Relaxed structures from a DFT study of MoH adsorbed on Mo(321)

They can include metastable forms and reference structures, such as a clean host or a free molecule. Learned potentials proposed many of the starting structures, and made any amorphous part.

A slab (HMo67), relaxed in rev-vdW-DF2 with the first 30 atoms held:
68
Lattice="9.9571 0 0 -1.9914 11.1768 0 0 0 22.5" pbc="T T F"
Mo 0 0 6
Mo 7.966 1.863 6
Mo 5.974 3.726 6
Mo 3.983 5.588 6
Mo 1.991 7.451 6
Mo 0 9.314 6
Mo 2.987 0.532 6.841
Mo 0.996 2.395 6.841
Mo 8.961 4.258 6.841
Mo 6.97 6.121 6.841
Mo 4.978 7.983 6.841
Mo 2.987 9.846 6.841
Mo 5.974 1.065 7.683
Mo 3.983 2.927 7.683
Mo 1.991 4.79 7.683
Mo 0 6.653 7.683
Mo 7.966 8.516 7.683
Mo 5.974 10.379 7.683
Mo 8.961 1.597 8.525
Mo 6.97 3.46 8.525
Mo 4.978 5.322 8.525
Mo 2.987 7.185 8.525
Mo 0.996 9.048 8.525
Mo -0.996 10.911 8.525
Mo 3.983 0.266 9.366
Mo 1.991 2.129 9.366
Mo 0 3.992 9.366
Mo 7.966 5.854 9.366
Mo 5.974 7.717 9.366
Mo 3.983 9.58 9.366
Mo 6.99 0.793 10.22
Mo 5 2.65 10.219
Mo 3.007 4.511 10.207
Mo 0.997 6.379 10.171
Mo -0.988 8.244 10.226
Mo 6.99 10.11 10.22
Mo 0.04 1.306 11.073
Mo 8.005 3.171 11.074
Mo 6.01 5.032 11.072
Mo 4.027 6.897 11.056
Mo 2.021 8.761 11.056
Mo 0.043 10.622 11.066
Mo 3.028 1.836 11.917
Mo 1.032 3.702 11.908
Mo -0.982 5.583 11.871
Mo 7.014 7.432 11.907
Mo 5.024 9.291 11.911
Mo 3.027 11.146 11.919
Mo 1.985 6.129 12.685
Mo 7.987 0.523 12.773
Mo 5.992 2.383 12.771
Mo 4.022 4.23 12.812
Mo 0.007 7.982 12.761
Mo 7.979 9.857 12.782
Mo 0.961 1.079 13.491
Mo 8.956 2.96 13.501
Mo 6.982 4.796 13.49
Mo 4.952 6.653 13.54
Mo 0.973 10.396 13.494
Mo 2.973 8.515 13.551
Mo 3.946 1.581 14.247
Mo 7.957 7.144 14.226
Mo 5.944 9.027 14.232
Mo 3.962 10.874 14.232
Mo 2.018 3.472 14.274
Mo -0.015 5.337 14.275
Mo 2.824 6.01 14.907
H 1.36 4.71 15.639

A slab (HMo67), relaxed in rev-vdW-DF2 with the first 30 atoms held:
68
Lattice="9.9571 0 0 -1.9914 11.1768 0 0 0 22.5" pbc="T T F"
Mo 0 0 6
Mo 7.966 1.863 6
Mo 5.974 3.726 6
Mo 3.983 5.588 6
Mo 1.991 7.451 6
Mo 0 9.314 6
Mo 2.987 0.532 6.841
Mo 0.996 2.395 6.841
Mo 8.961 4.258 6.841
Mo 6.97 6.121 6.841
Mo 4.978 7.983 6.841
Mo 2.987 9.846 6.841
Mo 5.974 1.065 7.683
Mo 3.983 2.927 7.683
Mo 1.991 4.79 7.683
Mo 0 6.653 7.683
Mo 7.966 8.516 7.683
Mo 5.974 10.379 7.683
Mo 8.961 1.597 8.525
Mo 6.97 3.46 8.525
Mo 4.978 5.322 8.525
Mo 2.987 7.185 8.525
Mo 0.996 9.048 8.525
Mo -0.996 10.911 8.525
Mo 3.983 0.266 9.366
Mo 1.991 2.129 9.366
Mo 0 3.992 9.366
Mo 7.966 5.854 9.366
Mo 5.974 7.717 9.366
Mo 3.983 9.58 9.366
Mo 6.991 0.786 10.207
Mo 4.982 2.656 10.171
Mo 2.996 4.517 10.228
Mo 1.018 6.382 10.222
Mo -0.975 8.242 10.219
Mo 6.992 10.104 10.216
Mo 0.034 1.313 11.075
Mo 8.014 3.165 11.059
Mo 6.003 5.034 11.057
Mo 4.027 6.893 11.066
Mo 2.028 8.756 11.071
Mo 0.039 10.62 11.073
Mo 3.011 1.847 11.887
Mo 1.04 3.705 11.909
Mo -0.951 5.562 11.916
Mo 7.01 7.426 11.915
Mo 5.021 9.286 11.913
Mo 3.025 11.155 11.899
Mo 5.967 2.399 12.69
Mo 8.015 0.505 12.807
Mo 3.986 4.255 12.767
Mo 2.013 6.14 12.792
Mo 0.025 7.973 12.775
Mo 7.992 9.84 12.765
Mo 1.004 1.071 13.499
Mo 4.959 6.67 13.498
Mo 2.954 8.533 13.49
Mo 0.984 10.4 13.507
Mo 8.936 2.903 13.566
Mo 6.95 4.822 13.558
Mo 1.979 3.431 14.218
Mo -0.034 5.302 14.229
Mo 7.934 7.18 14.23
Mo 5.934 9.027 14.24
Mo 3.994 1.567 14.253
Mo 3.988 10.928 14.267
Mo 6.791 2.208 14.912
H 8.076 3.855 15.04
